Relaxed crystal structures

Ta2C (P-3m1), relaxed in r2SCAN+D4:
{"group": "P-3m1", "cell": {"a": 3.107, "c": 4.936}, "sites": [["Ta", "2d", "1/3", "2/3", 0.2536], ["C", "1a", 0, 0, 0]]}

V2C (P-3m1), relaxed in r2SCAN+D4:
{"group": "P-3m1", "cell": {"a": 2.871, "c": 4.49}, "sites": [["V", "2d", "1/3", "2/3", 0.2546], ["C", "1a", 0, 0, 0]]}
